Relaxed structures from a DFT study of O at the coincidence interface of Mo(001) with TiN(001)

They can include metastable forms and reference structures, such as a clean host or a free molecule. Learned potentials proposed many of the starting structures, and made any amorphous part.

A periodic cell (Mo73N36OTi36), relaxed in r2SCAN with the first 26 atoms held:
146
Lattice="6.3013 6.3013 0 -6.3013 6.3013 0 -0.3913 -0.3913 23.6406" pbc="T T T"
Ti 0.128 2.231 19.224
N -2.032 6.373 19.151
Ti 2.118 4.221 19.257
N -4.114 4.291 19.339
Ti 0.077 6.375 19.267
Ti -2.03 8.482 19.267
Ti 2.101 8.51 19.252
Ti 0.106 10.506 19.252
Ti -2.035 4.213 19.351
N 0.045 4.298 19.352
N 4.235 4.281 19.358
N 2.178 6.338 19.358
Ti -4.191 6.37 19.351
Ti 4.269 6.372 19.354
N 0.043 8.448 19.354
N -4.107 8.45 19.352
N 0.029 0.049 19.465
N -2.054 2.132 19.465
Mo -3.588 4.816 21.495
Mo -0.289 4.812 21.5
Mo 2.977 5.08 21.509
Mo -3.592 8.115 21.5
Mo -0.277 8.128 21.508
Mo -0.518 1.585 21.584
Mo 3.044 7.966 21.555
Mo -0.438 11.449 21.555
Mo 0.06 2.178 1
Mo -3.095 5.325 0.992
Mo 0.046 5.328 0.979
Mo 3.188 5.305 0.993
Mo -3.091 8.467 0.982
Mo 0.04 8.462 0.986
Mo 3.185 8.477 1.001
Mo 0.058 11.606 1.003
Mo 1.623 3.749 2.531
Mo -1.53 3.753 2.539
Mo -4.674 6.896 2.541
Mo -1.53 6.896 2.517
Mo 1.613 6.895 2.532
Mo -1.532 10.04 2.536
Mo 1.621 10.047 2.542
Mo 4.769 6.894 2.587
Mo 0.044 2.175 4.131
Mo 0.043 5.334 4.138
Mo -3.1 8.477 4.144
Mo 3.184 8.475 4.146
Mo -3.109 5.325 4.168
Mo 3.191 5.322 4.163
Mo 0.04 8.475 4.166
Mo 0.041 11.616 4.151
Mo -1.55 3.765 5.691
Mo 1.624 3.766 5.687
Mo -4.68 6.894 5.693
Mo -1.533 6.909 5.705
Mo 1.615 6.903 5.702
Mo 4.75 6.892 5.704
Mo 1.607 10.05 5.711
Mo -1.539 10.057 5.714
Mo 0.032 2.185 7.208
Mo 3.192 5.324 7.335
Mo 0.029 5.375 7.29
Mo -3.07 8.477 7.306
Mo 0.025 8.49 7.321
Mo 3.142 8.491 7.289
Mo 0.042 11.588 7.306
Mo -3.117 5.335 7.362
Mo 1.497 3.663 8.739
Mo 4.854 7.021 8.743
Mo -1.42 3.637 8.762
Mo 1.605 6.912 8.82
Mo -4.815 7.032 8.751
Mo -1.617 6.846 8.894
Mo -1.554 10.072 8.92
Mo 1.677 10.135 8.893
Mo 0.039 2.172 10.55
Mo 0.099 5.691 10.648
O 0.843 7.676 10.644
Mo 2.827 8.424 10.65
Mo -2.767 8.48 10.586
Mo 0.045 11.283 10.589
Mo -2.181 4.397 11.014
Mo 2.268 4.407 11.005
Mo -4.006 6.221 10.985
Mo 4.117 6.253 11.011
Ti 0.066 8.466 12.24
N -2.011 8.458 12.723
N 0.062 10.535 12.738
N 0.065 6.354 12.83
N 2.168 8.454 12.843
N 0.065 2.15 12.882
Ti 0.061 0.11 12.962
Ti -1.975 2.158 12.967
Ti 2.107 2.159 12.966
Ti -4.211 4.189 12.982
Ti 0.063 4.191 12.969
N -2.042 4.262 13.023
N 2.166 4.258 13.028
N -4.134 6.354 13.003
Ti -1.97 6.43 12.971
Ti 2.105 6.418 13.027
N 4.264 6.355 13.034
Ti -1.97 10.493 12.958
Ti -2.039 4.255 15.034
Ti -4.142 6.356 15.028
N -2.038 6.36 15.03
Ti 0.061 6.392 15.047
Ti -2.002 8.461 15.029
N 0.063 8.46 15.045
N -2.049 2.156 15.08
Ti 0.063 2.157 15.114
N -4.139 4.258 15.059
N 0.061 4.269 15.069
Ti 2.167 4.251 15.054
N -6.237 6.343 15.074
N 2.168 6.357 15.078
Ti 4.27 6.355 15.055
N -4.122 8.454 15.061
Ti 2.129 8.462 15.07
Ti 0.061 10.523 15.053
N -2.033 10.558 15.052
Ti 0.045 0.055 17.237
Ti -2.043 2.141 17.24
N 0.059 2.158 17.186
N -2.042 4.247 17.202
Ti -4.124 4.279 17.176
Ti 0.042 4.279 17.192
N 2.163 4.258 17.179
Ti 4.261 4.287 17.2
Ti -2.05 6.349 17.182
N -4.153 6.359 17.197
N 0.065 6.364 17.179
Ti 2.187 6.36 17.193
N 4.267 6.363 17.22
Ti -4.121 8.439 17.188
Ti 0.047 8.45 17.197
N -2.037 8.469 17.168
N 2.161 8.463 17.181
N 0.06 10.56 17.171
Mo -1.916 6.499 22.95
Mo 1.238 3.348 22.995
Mo -1.913 3.372 23.032
Mo -5.043 6.499 23.033
Mo 1.217 6.501 22.991
Mo -1.911 9.631 22.993
Mo 1.227 9.64 23.001
Mo 4.38 6.492 23.18

A periodic cell (Mo74N36OTi36), relaxed in r2SCAN with the first 26 atoms held:
147
Lattice="6.3013 6.3013 0 -6.3013 6.3013 0 -0.3913 -0.3913 23.6406" pbc="T T T"
Ti 0.128 2.231 19.224
N -2.032 6.373 19.151
Ti 2.118 4.221 19.257
N -4.114 4.291 19.339
Ti 0.077 6.375 19.267
Ti -2.03 8.482 19.267
Ti 2.101 8.51 19.252
Ti 0.106 10.506 19.252
Ti -2.035 4.213 19.351
N 0.045 4.298 19.352
N 4.235 4.281 19.358
N 2.178 6.338 19.358
Ti -4.191 6.37 19.351
Ti 4.269 6.372 19.354
N 0.043 8.448 19.354
N -4.107 8.45 19.352
N 0.029 0.049 19.465
N -2.054 2.132 19.465
Mo -3.588 4.816 21.495
Mo -0.289 4.812 21.5
Mo 2.977 5.08 21.509
Mo -3.592 8.115 21.5
Mo -0.277 8.128 21.508
Mo -0.518 1.585 21.584
Mo 3.044 7.966 21.555
Mo -0.438 11.449 21.555
Mo 0.065 2.16 0.983
Mo -3.093 5.307 0.97
Mo 0.051 5.311 0.964
Mo 3.191 5.286 0.971
Mo -3.085 8.449 0.967
Mo 0.044 8.443 0.965
Mo 3.186 8.459 0.986
Mo 0.06 11.584 0.987
Mo -1.527 3.73 2.512
Mo 1.628 3.723 2.507
Mo -4.669 6.869 2.516
Mo -1.524 6.873 2.495
Mo 1.618 6.871 2.51
Mo -1.527 10.014 2.515
Mo 1.624 10.02 2.524
Mo 4.775 6.868 2.563
Mo 0.05 2.142 4.101
Mo -3.103 5.291 4.12
Mo 0.048 5.298 4.109
Mo 3.199 5.288 4.123
Mo -3.095 8.444 4.12
Mo 0.046 8.44 4.119
Mo 3.191 8.443 4.126
Mo 0.05 11.582 4.125
Mo -1.538 3.723 5.643
Mo 1.632 3.724 5.646
Mo -4.676 6.856 5.649
Mo -1.534 6.865 5.666
Mo 1.627 6.865 5.664
Mo 4.766 6.854 5.663
Mo -1.532 10.017 5.686
Mo 1.624 10.015 5.688
Mo 0.048 2.124 7.161
Mo 0.042 5.336 7.226
Mo 0.043 8.43 7.235
Mo -3.098 5.276 7.282
Mo 3.187 5.277 7.281
Mo -3.089 8.444 7.278
Mo 3.176 8.439 7.271
Mo 0.047 11.541 7.272
Mo -1.42 3.615 8.691
Mo 1.491 3.632 8.708
Mo -4.781 6.961 8.72
Mo 4.878 6.963 8.727
Mo -1.625 6.779 8.829
Mo 1.716 6.796 8.809
Mo -1.612 10.094 8.861
Mo 1.702 10.084 8.864
Mo 0.009 8.398 10.053
O 0.004 3.853 10.333
Mo 0.045 1.813 10.539
Mo -2.753 8.461 10.576
Mo 0.06 11.2 10.622
Mo 2.779 8.444 10.652
Mo 0.105 6.02 10.94
Mo -2.176 4.458 10.993
Mo 2.31 4.478 11
Mo -3.992 6.191 11.008
Mo 4.105 6.216 11.023
Ti 0.072 8.491 12.685
N -2.065 8.471 12.848
N 0.061 10.587 12.847
N 0.058 2.159 12.871
N 2.188 8.472 12.871
Ti 0.061 0.1 12.976
Ti -1.985 2.164 12.98
Ti 2.109 2.165 12.975
Ti -4.176 4.206 12.994
Ti 0.065 4.224 13.009
N -2.03 4.265 13.021
N 2.161 4.266 13.031
N -4.138 6.361 13.029
Ti -2 6.443 13.009
N 0.066 6.39 12.963
Ti 2.132 6.436 13.037
N 4.263 6.363 13.049
Ti -1.999 10.5 12.989
Ti 0.063 6.392 15.048
N 0.062 8.478 15.026
N -2.046 2.165 15.09
Ti 0.062 2.158 15.121
N -4.137 4.271 15.074
Ti -2.041 4.261 15.052
N 0.061 4.274 15.077
Ti 2.166 4.258 15.074
N 4.263 4.27 15.073
N -6.24 6.358 15.095
Ti -4.146 6.365 15.057
N -2.041 6.368 15.055
N 2.164 6.37 15.093
Ti 4.27 6.366 15.081
N -4.133 8.465 15.073
Ti -2.027 8.478 15.064
Ti 2.148 8.477 15.087
Ti 0.06 10.554 15.069
Ti 0.042 0.059 17.25
Ti -2.043 2.147 17.243
N 0.058 2.163 17.193
Ti -4.121 4.283 17.192
N -2.042 4.253 17.209
Ti 0.04 4.287 17.198
N 2.161 4.265 17.188
Ti 4.26 4.292 17.209
N -4.155 6.363 17.211
Ti -2.051 6.357 17.194
N 0.067 6.369 17.187
Ti 2.189 6.365 17.213
N 4.266 6.369 17.232
Ti -4.123 8.446 17.195
N -2.039 8.473 17.187
Ti 0.047 8.455 17.2
N 2.162 8.467 17.189
N 0.06 10.568 17.183
Mo -1.915 6.486 22.94
Mo 1.239 3.339 22.983
Mo -1.912 3.362 23.02
Mo -5.04 6.491 23.02
Mo 1.219 6.492 22.98
Mo -1.909 9.622 22.982
Mo 1.231 9.63 22.994
Mo 4.381 6.481 23.17

A periodic cell (Mo74N36OTi36), relaxed in r2SCAN with the first 26 atoms held:
147
Lattice="6.3013 6.3013 0 -6.3013 6.3013 0 -0.3913 -0.3913 23.6406" pbc="T T T"
Ti 0.128 2.231 19.224
N -2.032 6.373 19.151
Ti 2.118 4.221 19.257
N -4.114 4.291 19.339
Ti 0.077 6.375 19.267
Ti -2.03 8.482 19.267
Ti 2.101 8.51 19.252
Ti 0.106 10.506 19.252
Ti -2.035 4.213 19.351
N 0.045 4.298 19.352
N 4.235 4.281 19.358
N 2.178 6.338 19.358
Ti -4.191 6.37 19.351
Ti 4.269 6.372 19.354
N 0.043 8.448 19.354
N -4.107 8.45 19.352
N 0.029 0.049 19.465
N -2.054 2.132 19.465
Mo -3.588 4.816 21.495
Mo -0.289 4.812 21.5
Mo 2.977 5.08 21.509
Mo -3.592 8.115 21.5
Mo -0.277 8.128 21.508
Mo -0.518 1.585 21.584
Mo 3.044 7.966 21.555
Mo -0.438 11.449 21.555
Mo 0.072 2.181 0.983
Mo -3.083 5.327 0.97
Mo 0.058 5.331 0.965
Mo 3.196 5.307 0.972
Mo -3.078 8.469 0.966
Mo 0.051 8.461 0.966
Mo 3.194 8.479 0.987
Mo 0.069 11.604 0.985
Mo 1.637 3.75 2.506
Mo -1.515 3.756 2.516
Mo -4.657 6.896 2.512
Mo -1.513 6.898 2.498
Mo 1.63 6.896 2.515
Mo -1.516 10.04 2.511
Mo 1.636 10.046 2.521
Mo 4.784 6.895 2.561
Mo 0.064 2.18 4.101
Mo -3.086 5.327 4.122
Mo 0.062 5.338 4.115
Mo 3.211 5.326 4.123
Mo -3.081 8.476 4.119
Mo 0.063 8.477 4.119
Mo 3.205 8.477 4.127
Mo 0.064 11.62 4.117
Mo -1.516 3.762 5.649
Mo 1.645 3.763 5.646
Mo -4.653 6.896 5.642
Mo -1.513 6.904 5.683
Mo 1.644 6.904 5.685
Mo 4.78 6.893 5.662
Mo -1.514 10.056 5.666
Mo 1.644 10.054 5.672
Mo 0.064 2.197 7.16
Mo 0.064 8.486 7.234
Mo 0.07 11.585 7.226
Mo -3.089 5.347 7.284
Mo 3.226 5.338 7.28
Mo 0.067 5.38 7.272
Mo -3.064 8.481 7.273
Mo 3.202 8.477 7.277
Mo -1.405 3.662 8.72
Mo 1.539 3.66 8.722
Mo -4.771 7.004 8.691
Mo 4.921 6.991 8.709
Mo -1.601 10.126 8.815
Mo 1.738 10.14 8.823
Mo -1.587 6.84 8.869
Mo 1.724 6.826 8.859
Mo 0.108 8.526 10.056
O 0.099 0.463 10.331
Mo 0.069 2.504 10.537
Mo 0.059 5.724 10.626
Mo -2.687 8.481 10.636
Mo 2.868 8.46 10.574
Mo -2.202 4.423 11.007
Mo 2.312 4.413 11.016
Mo 4.122 6.142 11.006
Mo -4.021 6.153 10.995
Mo 0.029 10.894 10.954
Ti 0.052 8.435 12.698
N 0.056 6.336 12.83
N 0.052 2.155 12.872
N 2.184 8.449 12.868
N -2.073 8.45 12.85
Ti 0.053 0.094 13.007
Ti -1.996 2.158 12.971
Ti 2.1 2.16 12.982
Ti -4.183 4.176 13.022
Ti 0.056 4.217 12.98
N -2.048 4.26 13.029
N 2.157 4.262 13.044
N -4.155 6.357 13.022
Ti -2.009 6.417 12.98
Ti 2.119 6.425 12.989
N 4.261 6.357 13.037
Ti -2.014 10.487 13.035
N 0.052 10.535 12.981
N -2.047 6.353 15.044
Ti 0.058 6.369 15.042
N 0.057 8.447 15.025
N -2.051 2.156 15.086
Ti 0.056 2.164 15.121
N -4.143 4.255 15.086
Ti -2.042 4.252 15.058
N 0.054 4.265 15.082
Ti 2.15 4.257 15.08
N 4.256 4.256 15.092
N -6.246 6.35 15.09
Ti -4.146 6.358 15.052
N 2.159 6.357 15.073
Ti 4.256 6.364 15.075
N -4.139 8.455 15.075
Ti -2.032 8.452 15.062
Ti 2.143 8.451 15.093
Ti 0.055 10.533 15.069
Ti 0.038 0.052 17.249
Ti -2.045 2.14 17.245
N 0.055 2.157 17.193
N -2.045 4.247 17.211
Ti -4.124 4.278 17.196
Ti 0.036 4.28 17.2
N 2.156 4.26 17.191
Ti 4.257 4.288 17.213
N -4.157 6.357 17.21
Ti -2.054 6.351 17.192
N 0.064 6.361 17.18
Ti 2.186 6.36 17.209
N 4.261 6.364 17.229
Ti -4.126 8.438 17.195
Ti 0.044 8.446 17.199
N -2.042 8.467 17.186
N 2.159 8.459 17.191
N 0.057 10.558 17.189
Mo -1.912 6.497 22.94
Mo 1.244 3.349 22.983
Mo -1.909 3.373 23.021
Mo -5.035 6.502 23.02
Mo 1.223 6.502 22.981
Mo -1.905 9.631 22.983
Mo 1.233 9.641 22.994
Mo 4.384 6.492 23.169

A periodic cell (Mo73N36OTi36), relaxed in r2SCAN with the first 26 atoms held:
146
Lattice="6.3013 6.3013 0 -6.3013 6.3013 0 -0.3913 -0.3913 23.6406" pbc="T T T"
Ti 0.128 2.231 19.224
N -2.032 6.373 19.151
Ti 2.118 4.221 19.257
N -4.114 4.291 19.339
Ti 0.077 6.375 19.267
Ti -2.03 8.482 19.267
Ti 2.101 8.51 19.252
Ti 0.106 10.506 19.252
Ti -2.035 4.213 19.351
N 0.045 4.298 19.352
N 4.235 4.281 19.358
N 2.178 6.338 19.358
Ti -4.191 6.37 19.351
Ti 4.269 6.372 19.354
N 0.043 8.448 19.354
N -4.107 8.45 19.352
N 0.029 0.049 19.465
N -2.054 2.132 19.465
Mo -3.588 4.816 21.495
Mo -0.289 4.812 21.5
Mo 2.977 5.08 21.509
Mo -3.592 8.115 21.5
Mo -0.277 8.128 21.508
Mo -0.518 1.585 21.584
Mo 3.044 7.966 21.555
Mo -0.438 11.449 21.555
Mo 0.064 2.174 1.009
Mo -3.092 5.32 0.995
Mo 0.05 5.324 0.989
Mo 3.19 5.301 0.988
Mo -3.088 8.462 0.991
Mo 0.043 8.456 0.984
Mo 3.186 8.473 1.008
Mo 0.061 11.6 1.01
Mo -1.526 6.892 2.536
Mo 1.618 6.892 2.532
Mo -1.527 10.035 2.535
Mo -1.526 3.75 2.551
Mo 1.626 3.743 2.562
Mo -4.669 6.891 2.551
Mo 4.776 6.891 2.616
Mo 1.627 10.044 2.565
Mo 3.197 5.316 4.149
Mo 0.044 8.464 4.138
Mo 0.05 2.169 4.154
Mo -3.101 5.317 4.169
Mo 0.048 5.319 4.159
Mo -3.101 8.467 4.159
Mo 3.196 8.474 4.169
Mo 0.053 11.613 4.163
Mo -1.532 3.754 5.715
Mo 1.627 3.752 5.741
Mo -4.679 6.892 5.706
Mo -1.54 6.887 5.733
Mo 1.625 6.898 5.68
Mo -1.529 10.05 5.691
Mo 1.634 10.056 5.75
Mo 4.772 6.896 5.752
Mo 0.042 8.476 7.246
Mo 0.056 2.173 7.271
Mo 0.055 5.341 7.306
Mo 3.191 5.321 7.317
Mo -3.106 8.492 7.329
Mo 3.202 8.475 7.335
Mo 0.039 11.61 7.316
Mo -3.099 5.304 7.379
Mo 1.636 6.915 8.748
Mo -1.377 3.627 8.78
Mo -4.792 7.02 8.767
Mo -1.544 10.073 8.774
Mo 1.617 3.809 9.021
Mo -1.657 6.804 8.96
Mo 4.773 6.893 8.968
Mo 1.691 10.108 9.014
Mo -0.098 8.401 10.104
O 0.01 3.932 10.51
Mo 3.306 5.447 10.489
Mo 0.09 1.855 10.585
Mo -2.786 8.727 10.62
Mo -0.108 11.264 10.621
Mo 2.758 8.291 10.687
Mo -2.268 4.499 10.948
Mo 0.362 5.98 10.874
Mo -4.01 6.223 11.001
N -2.076 8.497 12.826
Ti 0.083 8.478 12.773
N 0.031 10.591 12.818
N 0.048 2.13 12.858
Ti -4.193 4.197 12.928
Ti 4.249 4.25 12.931
N 0.101 6.355 12.922
Ti -1.977 6.452 12.928
N 2.202 8.439 12.855
Ti 0.016 0.074 12.98
Ti -2.007 2.122 12.981
Ti 2.111 2.178 12.999
Ti 0.098 4.21 12.98
N 2.144 4.238 12.977
N -2.02 4.258 12.962
N 4.242 6.338 12.962
N -4.146 6.363 13.01
Ti 2.185 6.355 12.969
N -4.141 4.257 15.039
Ti -2.045 4.267 14.998
Ti -4.142 6.349 15.023
N -2.034 6.366 15.012
Ti 0.07 6.368 15.006
Ti -2.035 8.471 15.03
N 0.06 8.466 14.99
Ti 2.157 8.462 15.04
N -2.039 10.557 15.047
Ti 0.057 10.553 15.042
N -2.047 2.155 15.066
Ti 0.054 2.153 15.092
N 0.06 4.262 15.054
Ti 2.169 4.264 15.075
Ti 4.254 6.34 15.083
N -6.246 6.352 15.079
N 2.162 6.361 15.067
N -4.137 8.457 15.067
Ti 0.04 0.053 17.228
Ti -2.049 2.145 17.219
N 0.058 2.159 17.18
N -2.043 4.249 17.193
Ti -4.119 4.28 17.185
Ti 0.034 4.282 17.181
N 2.157 4.259 17.187
Ti 4.26 4.289 17.207
Ti -2.053 6.349 17.187
N -4.154 6.358 17.2
N 0.066 6.365 17.167
Ti 2.189 6.363 17.217
N 4.264 6.367 17.231
Ti -4.122 8.437 17.183
N -2.038 8.468 17.172
Ti 0.047 8.451 17.178
N 2.158 8.463 17.17
N 0.061 10.561 17.169
Mo 1.238 3.347 23.008
Mo -1.912 3.368 23.037
Mo -5.041 6.498 23.037
Mo -1.916 6.493 22.96
Mo 1.22 6.499 22.993
Mo -1.909 9.629 22.994
Mo 1.23 9.639 23.017
Mo 4.382 6.489 23.194

A periodic cell (Mo73N36OTi36), relaxed in r2SCAN with the first 26 atoms held:
146
Lattice="6.3013 6.3013 0 -6.3013 6.3013 0 -0.3913 -0.3913 23.6406" pbc="T T T"
Ti 0.128 2.231 19.224
N -2.032 6.373 19.151
Ti 2.118 4.221 19.257
N -4.114 4.291 19.339
Ti 0.077 6.375 19.267
Ti -2.03 8.482 19.267
Ti 2.101 8.51 19.252
Ti 0.106 10.506 19.252
Ti -2.035 4.213 19.351
N 0.045 4.298 19.352
N 4.235 4.281 19.358
N 2.178 6.338 19.358
Ti -4.191 6.37 19.351
Ti 4.269 6.372 19.354
N 0.043 8.448 19.354
N -4.107 8.45 19.352
N 0.029 0.049 19.465
N -2.054 2.132 19.465
Mo -3.588 4.816 21.495
Mo -0.289 4.812 21.5
Mo 2.977 5.08 21.509
Mo -3.592 8.115 21.5
Mo -0.277 8.128 21.508
Mo -0.518 1.585 21.584
Mo 3.044 7.966 21.555
Mo -0.438 11.449 21.555
Mo 0.063 2.173 1.01
Mo -3.093 5.321 0.996
Mo 0.047 5.323 0.989
Mo 3.189 5.301 0.989
Mo -3.089 8.462 0.99
Mo 0.043 8.456 0.985
Mo 3.187 8.473 1.011
Mo 0.059 11.6 1.012
Mo -1.529 6.887 2.538
Mo 1.614 6.887 2.534
Mo -1.531 10.031 2.536
Mo -1.53 3.745 2.554
Mo 1.623 3.739 2.561
Mo -4.672 6.888 2.551
Mo 4.771 6.887 2.618
Mo 1.621 10.04 2.565
Mo 0.047 8.47 4.14
Mo 0.048 2.168 4.155
Mo -3.104 5.315 4.17
Mo 0.041 5.319 4.162
Mo 3.192 5.311 4.152
Mo -3.101 8.461 4.155
Mo 3.194 8.466 4.169
Mo 0.045 11.616 4.17
Mo -1.543 3.744 5.718
Mo 1.616 3.741 5.735
Mo -4.684 6.89 5.705
Mo -1.544 6.879 5.743
Mo 1.615 6.89 5.684
Mo -1.536 10.046 5.692
Mo 1.624 10.053 5.742
Mo 4.76 6.888 5.761
Mo 0.033 8.468 7.249
Mo 0.038 2.157 7.273
Mo 0.036 5.311 7.335
Mo 3.184 5.32 7.322
Mo -3.096 8.476 7.315
Mo 3.172 8.46 7.309
Mo 0.02 11.622 7.333
Mo -3.09 5.317 7.377
Mo -1.411 3.591 8.783
Mo 1.599 6.876 8.753
Mo -4.806 7.005 8.767
Mo -1.567 10.059 8.776
Mo 1.615 3.735 8.962
Mo -1.59 6.83 9.012
Mo 4.7 6.891 9.031
Mo 1.716 10.185 8.96
Mo 0.127 8.642 10.105
O -1.726 2.202 10.525
Mo 3.026 5.17 10.519
Mo 0.352 2.11 10.588
Mo -2.738 8.616 10.625
Mo -0.242 11.322 10.628
Mo 0.214 5.786 10.692
Mo -2.289 4.477 10.948
Mo 2.529 8.143 10.877
Mo -4.013 6.216 10.999
N 0.076 6.318 12.843
Ti 0.041 8.435 12.779
N -2.073 8.483 12.803
N 0.018 10.595 12.846
N 0.082 2.163 12.858
Ti -4.238 4.19 12.934
N 2.193 4.288 12.929
Ti -1.984 6.409 12.923
N 2.166 8.417 12.938
Ti -2.03 10.568 12.939
Ti 0.043 0.102 12.993
Ti -1.996 2.119 12.968
Ti 2.139 2.198 12.983
N -2.042 4.237 12.962
Ti 0.095 4.22 12.984
Ti 2.164 6.34 12.974
N -4.147 6.36 13.009
N 4.287 6.38 12.995
N -4.148 4.253 15.038
Ti -2.051 4.257 14.996
N 0.061 4.267 15.05
Ti -4.137 6.355 15.022
N -2.04 6.358 15.013
Ti 0.06 6.361 15.016
Ti -2.037 8.466 15.018
N 0.055 8.462 14.992
Ti 2.151 8.453 15.03
N -2.036 10.562 15.049
N -2.042 2.155 15.064
Ti 0.065 2.166 15.088
Ti 2.175 4.264 15.077
N -6.241 6.356 15.082
N 2.161 6.359 15.07
Ti 4.257 6.35 15.078
N -4.132 8.463 15.063
Ti 0.051 10.551 15.058
Ti 0.044 0.057 17.235
Ti -2.047 2.144 17.237
N 0.058 2.16 17.179
N -2.044 4.248 17.192
Ti -4.121 4.278 17.188
Ti 0.034 4.281 17.168
N 2.158 4.261 17.185
Ti 4.262 4.29 17.206
Ti -2.054 6.347 17.185
N -4.154 6.357 17.199
N 0.064 6.364 17.169
Ti 2.188 6.364 17.216
N 4.266 6.368 17.23
Ti -4.121 8.44 17.179
Ti 0.046 8.449 17.178
N -2.039 8.467 17.168
N 2.157 8.462 17.168
N 0.059 10.561 17.173
Mo 1.237 3.346 23.009
Mo -1.913 3.368 23.038
Mo -5.042 6.497 23.037
Mo -1.916 6.493 22.961
Mo 1.219 6.498 22.995
Mo -1.911 9.628 22.995
Mo 1.229 9.638 23.017
Mo 4.381 6.489 23.194

A periodic cell (Mo74N36Ti36), relaxed in r2SCAN with the first 26 atoms held:
146
Lattice="6.3013 6.3013 0 -6.3013 6.3013 0 -0.3913 -0.3913 23.6406" pbc="T T T"
Ti 0.128 2.231 19.224
N -2.032 6.373 19.151
Ti 2.118 4.221 19.257
N -4.114 4.291 19.339
Ti 0.077 6.375 19.267
Ti -2.03 8.482 19.267
Ti 2.101 8.51 19.252
Ti 0.106 10.506 19.252
Ti -2.035 4.213 19.351
N 0.045 4.298 19.352
N 4.235 4.281 19.358
N 2.178 6.338 19.358
Ti -4.191 6.37 19.351
Ti 4.269 6.372 19.354
N 0.043 8.448 19.354
N -4.107 8.45 19.352
N 0.029 0.049 19.465
N -2.054 2.132 19.465
Mo -3.588 4.816 21.495
Mo -0.289 4.812 21.5
Mo 2.977 5.08 21.509
Mo -3.592 8.115 21.5
Mo -0.277 8.128 21.508
Mo -0.518 1.585 21.584
Mo 3.044 7.966 21.555
Mo -0.438 11.449 21.555
Mo 0.163 2.203 0.98
Mo 3.284 5.325 0.971
Mo -2.994 5.353 0.954
Mo 0.148 5.35 0.966
Mo -2.99 8.488 0.965
Mo 0.141 8.484 0.956
Mo 3.284 8.501 0.98
Mo 0.157 11.626 0.974
Mo -1.381 3.788 2.51
Mo 1.767 3.78 2.54
Mo -4.531 6.936 2.509
Mo -1.386 6.933 2.499
Mo 1.758 6.927 2.499
Mo -1.391 10.074 2.502
Mo 1.764 10.082 2.512
Mo 4.919 6.927 2.576
Mo 0.239 2.221 4.104
Mo -2.915 5.374 4.071
Mo 0.236 5.378 4.119
Mo 3.38 5.36 4.117
Mo -2.921 8.525 4.12
Mo 0.225 8.515 4.083
Mo 3.382 8.516 4.097
Mo 0.232 11.664 4.086
Mo -1.275 3.804 5.635
Mo 1.859 6.947 5.64
Mo -4.459 6.98 5.639
Mo 1.85 10.1 5.623
Mo 1.86 3.826 5.73
Mo 5.012 6.948 5.698
Mo -1.306 6.966 5.665
Mo -1.319 10.092 5.652
Mo -2.899 5.365 7.105
Mo 0.334 2.314 7.213
Mo 3.492 8.546 7.181
Mo 0.352 8.572 7.159
Mo 0.342 11.644 7.156
Mo 3.445 5.39 7.272
Mo 0.285 5.506 7.348
Mo -2.795 8.525 7.335
Mo -1.085 3.869 8.665
Mo 2.001 6.981 8.727
Mo -4.518 7.169 8.719
Mo -1.305 10.187 8.734
Mo 5.411 6.711 8.836
Mo 1.955 10.166 8.887
Mo 1.923 3.914 9.028
Mo -2.12 6.236 9.425
Mo -0.284 8.02 9.713
Mo -2.241 1.995 9.973
Mo 3.507 5.611 10.604
Mo 0.365 2.456 10.717
Mo 0.364 5.716 10.709
Mo -2.668 8.74 10.667
Mo 0.071 10.684 10.898
Mo -4.411 6.195 11.023
Mo -2.252 4.293 11.057
Mo 1.912 8.411 11.076
N -2.178 8.456 12.836
Ti -0.116 0.083 12.944
Ti -2.109 2.097 12.929
N -0.024 2.146 12.922
N -0.013 6.287 12.88
N 4.135 6.301 12.882
Ti -2.091 6.371 12.86
Ti -0.083 8.425 12.857
Ti 2.045 2.167 12.993
Ti -4.261 4.212 13.03
Ti -0.004 4.2 12.989
Ti 4.141 4.23 12.957
Ti 2.071 6.287 12.991
N -4.246 6.351 13.036
N -0.063 10.534 12.99
N -2.126 4.232 13.075
N 2.073 4.223 13.113
N 2.064 8.408 13.097
Ti -4.211 6.343 15.038
N -2.103 6.347 15.014
Ti -0.007 6.344 15.041
Ti -2.101 8.443 15.035
N -0.017 8.437 15.039
N -0.011 0.04 15.073
N -2.106 2.133 15.075
Ti -0.012 2.138 15.102
N 2.095 2.138 15.086
N -4.21 4.243 15.108
Ti -2.11 4.241 15.055
N -0.008 4.242 15.091
Ti 2.099 4.245 15.125
N 4.195 4.239 15.074
N 2.093 6.336 15.094
Ti 4.19 6.332 15.087
Ti 2.086 8.434 15.087
Ti -0.015 10.538 15.053
Ti 0.008 0.047 17.243
N 0.024 2.148 17.186
N -2.076 4.241 17.215
N 2.127 4.249 17.211
Ti -4.155 4.277 17.22
Ti 0.001 4.271 17.212
Ti 4.229 4.285 17.225
Ti -2.087 6.343 17.207
N -4.185 6.351 17.209
N 0.03 6.354 17.178
Ti 2.163 6.351 17.229
N 4.234 6.358 17.229
Ti -4.155 8.426 17.206
Ti 0.007 8.44 17.198
N -2.074 8.457 17.174
N 2.128 8.451 17.198
N 0.023 10.555 17.183
Ti -2.073 2.126 17.252
Mo -1.862 6.509 22.941
Mo -1.86 3.383 23.018
Mo 1.294 3.369 22.991
Mo -4.992 6.513 23.017
Mo 1.268 6.515 22.982
Mo -1.86 9.644 22.981
Mo 1.279 9.649 22.998
Mo 4.428 6.503 23.179
